Relaxed structures: amorphous Fe38B28Co27Cr7

A learned potential made each cell by melting and quenching, and DFT then relaxed it at 0 K.

A cell of the glass, with its volume free (B27Co27Cr7Fe37), relaxed in r2SCAN:
98
Lattice="9.8718 0 0 0 9.8718 0 0 0 9.8718" pbc="T T T"
Co 6.427 2.817 0.142
B 5.29 4.393 0.21
B 9.171 6.127 0.174
Fe 7.394 4.952 0.3
Fe 5.55 6.536 0.323
Fe 9.7 1.683 0.56
B 3.282 9.558 0.587
Co 0.037 4.122 0.729
Fe 9.45 9.074 0.943
Fe 7.758 7.213 1.154
Co 7.509 1.045 1.341
Fe 4.048 2.884 1.329
B 8.161 3.081 1.27
Fe 5.59 8.882 1.347
Fe 2.201 5.141 1.369
Fe 1.777 8.083 1.502
B 4.1 0.846 1.551
Fe 1.642 0.738 1.942
Co 0.127 6.483 1.92
B 1.757 3.034 2.05
Co 3.852 6.64 2.14
Fe 5.427 4.787 2.247
B 9.178 0.432 2.495
Fe 8.277 4.889 2.54
Co 3.698 9.081 2.683
Fe 9.499 2.442 2.869
Fe 6.825 3.004 2.873
Co 7.514 9.037 2.877
Co 6.001 7.123 2.996
Co 5.605 0.94 3.072
Co 0.73 4.522 3.22
B 8.137 6.956 3.177
Fe 3.232 4.178 3.287
Fe 9.809 8.366 3.295
B 7.778 1.192 3.381
Fe 3.289 1.639 3.432
Fe 2.04 6.695 3.629
B 4.923 3.151 3.757
B 5.577 8.898 3.837
B 1.197 1.285 4.017
B 1.725 2.964 3.959
B 4.147 7.746 4.094
Fe 1.995 9.209 4.242
Co 6.906 5.451 4.295
Co 4.453 5.687 4.534
Fe 9.469 6.058 4.594
Fe 9.273 0.426 4.671
B 5.306 1.892 4.936
Cr 8.352 3.281 4.959
Fe 7.851 7.904 5.014
Fe 6.836 0.319 5.161
Fe 1.887 4.781 5.337
Cr 4.204 9.832 5.341
B 2.223 1.032 5.471
Co 3.478 2.85 5.578
Co 5.844 3.767 5.637
Fe 5.582 7.643 5.62
Co 0.714 2.491 5.682
Fe 0.5 8.148 5.709
Cr 2.988 7.28 5.908
B 6.929 2.086 6.177
B 5.787 5.711 6.235
B 8.606 1.514 6.364
Co 7.94 5.449 6.353
B 2.377 9.402 6.432
B 9.752 4.198 6.525
Co 3.896 4.906 6.799
B 8.857 7.189 6.756
Co 0.65 6.076 6.882
Fe 0.522 0.33 7.03
Co 5.266 1.517 7.006
Fe 8.293 9.181 7.007
Co 7.744 3.385 7.414
Co 5.992 9.21 7.368
Fe 2.553 1.629 7.499
Fe 1.839 4.05 7.793
Fe 4.755 6.93 7.751
Co 1.814 8.025 7.83
B 2.613 6.17 7.869
Fe 0.058 2.423 8.134
Fe 5.98 4.786 8.132
Fe 7.145 6.998 8.13
Cr 3.725 9.436 8.174
Cr 7.594 1.267 8.409
Co 9.105 4.971 8.432
Fe 4.32 2.957 8.576
Fe 9.552 7.813 8.668
B 9.369 0.138 8.892
B 5.392 8.393 9.109
Co 1.519 0.112 9.34
B 8.388 3.152 9.391
Co 3.624 5.138 9.37
Co 1.213 6.07 9.351
Cr 7.419 9.08 9.488
Fe 5.378 0.767 9.624
B 3.311 1.261 9.685
Cr 3.303 7.55 9.676
Co 2.022 2.787 9.818

A cell of the glass, with its volume free (B29Co27Cr7Fe39), relaxed in r2SCAN:
102
Lattice="9.983 0 0 0 9.983 0 0 0 9.983" pbc="T T T"
B 6.391 1.846 0.337
Co 8.025 0.681 0.354
B 7.948 2.786 0.354
Fe 6.092 3.954 0.521
Co 2.393 8.711 0.494
Co 1.334 1.029 0.748
B 1.221 3.073 0.69
B 3.165 1.949 0.814
Co 3.081 4.06 0.86
Fe 5.069 0.359 1.039
Fe 2.54 6.349 1.068
Fe 8.32 4.673 1.19
Fe 0.259 7.086 1.302
Fe 8.411 8.395 1.274
Fe 6.718 6.539 1.639
Fe 4.505 7.857 1.556
B 0.459 9.272 1.676
Fe 9.526 2.403 1.766
Cr 0.599 4.683 1.958
B 8.973 0.363 2.187
Fe 7.25 2.169 2.298
Fe 4.64 5.326 2.338
Co 3.118 0.521 2.363
Cr 4.655 2.749 2.437
Fe 6.878 9.588 2.516
Fe 2.021 2.77 2.704
B 2.582 4.928 2.777
Fe 2.074 8.46 2.86
Co 8.686 6.095 3.141
Fe 6.788 4.359 3.211
Fe 0.89 0.747 3.297
B 7.674 7.789 3.263
Co 1.208 6.409 3.414
Fe 4.654 9.173 3.469
Fe 9.486 8.708 3.57
Co 9.098 3.67 3.853
Co 5.991 1.298 4.025
B 1.28 4.42 4.03
Fe 3.499 6.762 3.99
Fe 6.048 6.853 3.958
Fe 8.6 1.093 4.233
Co 3.382 4.12 4.424
B 5.158 5.043 4.356
Fe 3.532 1.576 4.527
B 7.37 2.815 4.81
B 9.843 5.896 4.836
Fe 6.743 8.993 4.866
Cr 1.294 2.522 5.128
Fe 2.883 9.334 5.173
Cr 5.389 3.212 5.328
Co 8.403 7.285 5.342
B 4.72 8.008 5.254
B 4.969 9.978 5.339
Co 1.061 7.764 5.353
B 0.207 4.326 5.53
Fe 7.201 5.096 5.632
Fe 0.371 0.195 5.79
Co 2.052 5.498 5.807
B 8.482 9.437 5.852
Co 4.689 6.02 6.035
B 6.344 7.261 6.074
Fe 6.865 1.009 6.284
Fe 8.925 2.743 6.322
B 3.146 7.489 6.252
B 7.001 3.205 6.641
Co 4.392 1.062 6.872
Cr 2.279 1.46 6.885
Fe 3.544 3.64 6.959
Cr 9.891 5.851 6.992
B 7.933 6.597 7.175
B 1.693 6.984 7.214
Cr 4.847 8.742 7.201
B 0.317 1.692 7.328
B 5.573 2.455 7.336
Co 7.297 8.584 7.328
Fe 0.861 3.707 7.376
Fe 9.617 8.287 7.359
Fe 2.006 9.055 7.506
Co 8.735 0.555 7.806
B 4.192 5.598 7.919
Fe 5.8 4.353 7.961
Co 6.074 6.612 8.011
Fe 8.161 4.532 8.377
Co 7.257 2.341 8.5
Fe 2.264 5.295 8.515
B 1.165 0.902 8.64
Co 3.453 7.424 8.598
Co 6.008 0.302 8.746
Co 2.234 2.725 9.035
B 3.946 4.221 9.036
Fe 3.273 0.461 9.093
Co 0.996 7.142 9.095
B 8.102 9.042 9.11
Co 8.436 6.915 9.161
Fe 4.685 2.36 9.27
Co 9.689 2.364 9.262
Co 0.288 4.799 9.578
B 4.463 8.887 9.557
Fe 0.133 9.271 9.588
B 6.833 5.76 9.69
Fe 6.335 8.164 9.799
Co 4.77 5.892 9.97

A cell of the glass, with its volume free (B27Co27Cr7Fe37), relaxed in r2SCAN:
98
Lattice="9.863 0 0 0 9.863 0 0 0 9.863" pbc="T T T"
B 1.414 2.377 0.05
Co 9.213 2.283 0.156
B 5.41 4.038 0.376
Co 8.129 7.982 0.401
Fe 1.062 8.61 0.711
Fe 3.055 1.465 0.821
B 3.088 7.602 0.807
B 4.949 0.559 0.922
Fe 8.068 4.298 1.103
Cr 4.066 5.682 1.097
Fe 0.649 4.364 1.185
Co 5.27 8.123 1.238
Fe 8.448 0.333 1.295
B 9.64 6.535 1.295
Fe 6.69 2.268 1.375
B 6.475 0.052 1.754
Fe 0.975 1.088 1.759
Cr 4.207 3.08 1.93
B 2.562 4.537 1.866
Co 7.534 6.48 2.036
Fe 3.069 9.247 2.114
Fe 6.016 4.63 2.357
Cr 1.68 6.605 2.429
B 3.761 7.269 2.426
Fe 9.245 2.651 2.56
Fe 9.345 8.176 2.655
Fe 4.979 0.744 2.891
B 9.378 0.573 3.114
B 2.751 1.273 3.059
Fe 9.392 5.417 3.165
B 5.82 2.674 3.347
B 4.642 8.509 3.323
Fe 6.84 8.468 3.265
Co 7.411 1.06 3.448
Fe 1.7 3.314 3.375
Co 5.365 6.585 3.46
Fe 3.553 5.027 3.608
Fe 1.275 9.526 3.712
Co 7.605 3.513 3.877
B 7.17 5.65 3.935
Co 3.928 2.5 4.163
B 9.744 3.805 4.385
Fe 3.033 7.518 4.436
Fe 8.769 9.316 4.691
Co 5.609 4.408 4.841
Co 0.558 7.444 4.825
Fe 3.953 9.787 4.848
Cr 9.609 1.78 4.929
Co 1.612 5.402 5.043
B 5.044 7.957 4.968
Co 5.868 1.737 5.163
Cr 2.049 1.464 5.272
Fe 8.628 5.348 5.375
B 2.068 8.983 5.521
Co 6.498 6.75 5.647
Fe 6.564 9.31 5.576
B 7.757 1.266 5.685
Fe 3.25 3.813 5.832
Fe 4.168 6.141 6.103
B 3.937 1.624 6.17
Co 7.483 3.36 6.258
Fe 0.759 3.541 6.314
Co 8.652 7.607 6.262
Co 0.442 9.547 6.581
B 5.933 4.941 6.774
B 8.269 9.701 6.758
Co 2.153 7.439 6.891
Fe 5.235 2.954 7.04
Co 2.8 0.038 7.143
B 1.016 1.562 7.064
Fe 0.306 5.942 7.143
Fe 4.825 8.571 7.06
B 8.891 4.2 7.438
Fe 6.613 0.984 7.499
Co 7.584 5.698 7.51
Fe 8.913 1.968 7.55
Fe 2.47 5.045 7.639
B 5.7 6.581 7.726
B 4.517 0.921 7.784
Co 7.208 8.115 7.928
Cr 2.8 2.347 7.974
Co 4.66 4.744 8.438
Co 0.101 7.945 8.402
B 2.089 8.56 8.586
Fe 0.597 3.852 8.721
Fe 3.825 7.029 8.717
Fe 7.118 3.61 8.786
Fe 8.723 9.82 8.808
Co 1.171 0.602 8.939
B 5.585 7.98 9.058
B 7.46 1.597 9.308
Co 5.066 2.145 9.377
Fe 8.907 5.874 9.358
Co 3.792 9.456 9.353
Cr 1.57 6.208 9.608
Co 6.386 9.757 9.628
Fe 6.337 6.046 9.778
Co 2.878 3.835 9.856

A cell of the glass, with its volume free (B29Co27Cr7Fe39), relaxed in r2SCAN:
102
Lattice="9.9624 0 0 0 9.9624 0 0 0 9.9624" pbc="T T T"
Co 5.175 9.137 0.036
Fe 3.893 1.25 0.425
Fe 6.421 1.493 0.444
Fe 2.583 3.362 0.578
Co 0.869 5.17 0.645
B 2.922 5.434 0.672
B 8.828 8.508 0.779
B 3.288 8.773 0.814
Fe 6.013 6.556 0.927
B 8.162 2.567 1.026
Cr 1.23 9.402 1.037
Fe 0.351 2.69 1.133
B 0.212 7.381 1.169
Fe 8.868 0.716 1.322
B 2.014 1.39 1.294
Fe 7.072 4.22 1.58
Co 2.191 7.21 1.656
Cr 6.996 9.142 1.729
B 5.18 0.303 1.803
B 9.293 4.511 1.917
B 4.007 6.071 1.905
Fe 4.804 3.589 2.238
Fe 7.997 6.844 2.23
Co 4.535 7.992 2.288
Fe 3.14 0.033 2.625
Co 2.532 4.861 2.624
Fe 6.607 1.73 2.713
Fe 9.532 8.66 2.747
Co 2.787 2.484 2.857
Co 0.334 6.109 2.926
Cr 0.719 1.043 3.023
B 4.575 1.521 3.07
Co 8.625 2.663 3.098
B 6.344 7.687 3.098
B 8.332 0.377 3.249
B 1.498 8.851 3.201
Fe 5.614 5.636 3.251
Co 0.686 3.751 3.57
B 6.684 3.649 3.737
Fe 8.222 4.972 3.688
Co 5.561 9.731 3.698
Cr 3.055 6.754 4.042
B 8.981 7.212 4.089
B 3.806 8.818 4.207
B 7.229 6.68 4.365
Co 7.671 8.748 4.378
Co 4.982 3.01 4.583
B 1.297 5.512 4.611
Co 0.919 7.727 4.744
B 2.15 9.544 4.732
B 9.686 2.32 4.829
Cr 9.92 0.057 4.868
Fe 5.322 7.521 4.911
Fe 3.95 0.829 5.016
Fe 1.79 2.078 4.974
Fe 7.577 1.219 5.065
Fe 2.966 4.287 5.209
Fe 6.309 5.085 5.58
Fe 8.098 3.429 5.722
Cr 9.192 5.86 5.683
B 9.139 8.113 5.717
Co 0.53 3.901 6.131
Co 3.286 8.491 6.149
Fe 5.919 9.587 6.082
B 3.537 2.428 6.283
Co 4.18 6.172 6.411
Co 1.728 6.275 6.519
Fe 7.099 7.366 6.497
Cr 5.693 2.051 6.626
Co 2.213 0.695 6.743
Fe 9.882 1.599 6.856
B 1.892 2.747 6.982
Fe 0.982 8.775 6.98
Fe 8.319 9.606 6.993
Co 4.692 4.041 7.139
B 7.792 1.837 7.165
Fe 4.244 0.466 7.749
B 8.955 3.422 7.728
Fe 7.81 5.295 7.702
Fe 9.213 7.332 7.67
B 3.082 7.186 7.827
Co 5.02 8.114 7.78
Co 0.205 5.309 8.089
Co 6.546 0.485 8.315
Fe 3.333 2.612 8.345
Co 5.643 5.882 8.272
Fe 6.846 3.265 8.476
Fe 2.714 5.088 8.47
Co 0.877 3.262 8.692
B 5.204 2.07 8.821
Fe 2.748 9.012 8.803
Fe 7.131 7.923 9.034
Fe 1.527 1.115 9.087
Fe 8.745 1.642 9.072
Co 9.789 9.265 9.061
Fe 1.352 7.133 9.201
B 6.951 5.102 9.663
Fe 4.914 4.134 9.811
Co 8.772 4.071 9.762
Co 3.897 6.973 9.802
B 7.835 9.743 9.757
Fe 8.72 6.421 9.955
